Relaxed structures: P4/nmm ThOTe(001) on C2/m Ga2O3(100)

2 cells of ThOTe(001) on 2 of Ga2O3(100), with [1-10] along [001]; the film is strained by +4.1% and −0.6% in the plane and −2.3% along its normal. The learned potential PET-MAD placed the film on the substrate, for up to three pairs of terminations. DFT then relaxed up to 6 Å on each side of the interface, with the rest of the substrate held and the rest of the film rigid, and the same atoms of each slab alone.

The interface (32 Ga, 60 O, 12 Te and 12 Th atoms), relaxed in r2SCAN+rVV10:
116
Lattice="0 5.807 0 -6.0793 0 0 0 0 60.48" pbc="T T F"
O -4.562 1.219 7.639
O -1.522 1.219 7.639
O -4.56 4.522 7.658
O -1.52 4.522 7.658
Ga -3.042 5.777 7.916
Ga -0.002 5.777 7.916
Ga -4.56 2.866 8.517
Ga -1.52 2.866 8.517
O -3.04 2.854 9.579
O 0 2.854 9.579
O -3.04 5.8 9.807
O 0 5.8 9.807
Ga -4.559 5.769 10.822
Ga -1.52 5.769 10.822
Ga -3.042 2.958 11.527
Ga -0.002 2.958 11.527
O -4.561 1.573 11.732
O -1.521 1.573 11.732
O -4.561 4.153 11.662
O -1.522 4.153 11.662
O -3.04 0.141 13.639
O 0 0.141 13.639
O -3.04 2.749 13.551
O 0 2.749 13.551
Ga -4.559 1.353 13.719
Ga -1.52 1.353 13.719
Ga -3.04 4.341 14.527
Ga 0 4.341 14.527
O -4.559 1.485 15.649
O -1.52 1.485 15.649
O -4.559 4.299 15.566
O -1.52 4.299 15.566
Ga -3.04 1.442 16.688
Ga 0 1.442 16.688
Ga -4.559 4.431 17.496
Ga -1.52 4.431 17.496
O -3.04 5.643 17.576
O 0 5.643 17.576
O -3.04 3.035 17.664
O 0 3.035 17.664
O -4.559 4.206 19.492
O -1.52 4.206 19.492
O -4.559 1.599 19.58
O -1.52 1.599 19.58
Ga -3.04 2.811 19.66
Ga 0 2.811 19.66
Ga -4.559 5.799 20.468
Ga -1.52 5.799 20.468
O -3.04 5.756 21.507
O 0 5.756 21.507
O -3.04 2.943 21.591
O 0 2.943 21.591
Ga -4.559 2.9 22.629
Ga -1.52 2.9 22.629
Ga -3.04 0.081 23.437
Ga 0 0.081 23.437
O -4.559 1.293 23.517
O -1.52 1.293 23.517
O -4.559 4.492 23.605
O -1.52 4.492 23.605
O -3.037 5.665 25.426
O -0.003 5.665 25.426
O -3.037 3.083 25.496
O -0.003 3.083 25.496
Ga -4.56 4.277 25.611
Ga -1.52 4.282 25.614
Ga -3.03 1.469 26.342
Ga -0.009 1.469 26.342
O -4.559 1.437 27.342
O -1.52 1.438 27.375
O -4.559 4.384 27.553
O -1.52 4.383 27.564
Ga -6.075 4.371 28.612
Ga -3.043 4.371 28.613
Ga -4.559 1.461 29.221
Ga -1.52 1.461 29.283
O -6.069 0.204 29.498
O -3.05 0.204 29.499
O -6.069 2.722 29.479
O -3.05 2.723 29.48
Te -1.509 1.473 32.476
Te -4.548 4.375 32.481
Th -4.548 1.473 34.027
Th -1.508 4.376 34.024
O -6.074 0.026 35.253
O -3.022 0.025 35.253
O -6.074 2.919 35.253
O -3.022 2.92 35.253
Th -1.508 1.472 36.5
Th -4.548 4.376 36.481
Te -4.548 1.473 37.942
Te -1.508 4.376 37.942
Te -1.508 1.472 40.01
Te -4.547 4.376 40.01
Th -4.547 1.471 41.469
Th -1.507 4.374 41.469
O -6.067 0.021 42.72
O -3.027 0.022 42.72
O -6.067 2.925 42.72
O -3.028 2.924 42.72
Th -1.507 1.473 43.968
Th -4.546 4.377 43.968
Te -4.548 1.473 45.429
Te -1.508 4.376 45.429
Te -1.508 1.472 47.498
Te -4.547 4.376 47.498
Th -4.551 1.471 48.932
Th -1.512 4.375 48.932
O -6.067 0.021 50.162
O -3.027 0.023 50.163
O -6.067 2.926 50.163
O -3.027 2.925 50.162
Th -1.51 1.472 51.359
Th -4.549 4.376 51.359
Te -4.549 1.472 52.89
Te -1.509 4.375 52.89

The strained slab of P4/nmm ThOTe(001) alone (12 O, 12 Te and 12 Th atoms), relaxed in r2SCAN+rVV10:
36
Lattice="0 5.807 0 -6.0793 0 0 0 0 33.6" pbc="T T F"
Te -1.503 1.473 6.544
Te -4.543 4.377 6.544
Th -4.543 1.473 8.101
Th -1.504 4.377 8.101
O -6.063 0.021 9.332
O -3.022 0.021 9.332
O -6.062 2.924 9.332
O -3.023 2.925 9.332
Th -1.503 1.472 10.57
Th -4.543 4.376 10.57
Te -4.543 1.473 12.022
Te -1.503 4.376 12.022
Te -1.503 1.472 14.091
Te -4.542 4.376 14.091
Th -4.542 1.471 15.55
Th -1.502 4.374 15.55
O -6.062 0.021 16.8
O -3.022 0.022 16.8
O -6.062 2.925 16.8
O -3.023 2.924 16.8
Th -1.502 1.473 18.049
Th -4.541 4.377 18.049
Te -4.543 1.473 19.51
Te -1.503 4.376 19.51
Te -1.503 1.472 21.578
Te -4.542 4.376 21.578
Th -4.546 1.471 23.013
Th -1.507 4.375 23.013
O -6.062 0.021 24.242
O -3.022 0.023 24.244
O -6.062 2.926 24.244
O -3.022 2.925 24.242
Th -1.505 1.472 25.439
Th -4.544 4.376 25.439
Te -4.544 1.472 26.97
Te -1.504 4.375 26.97
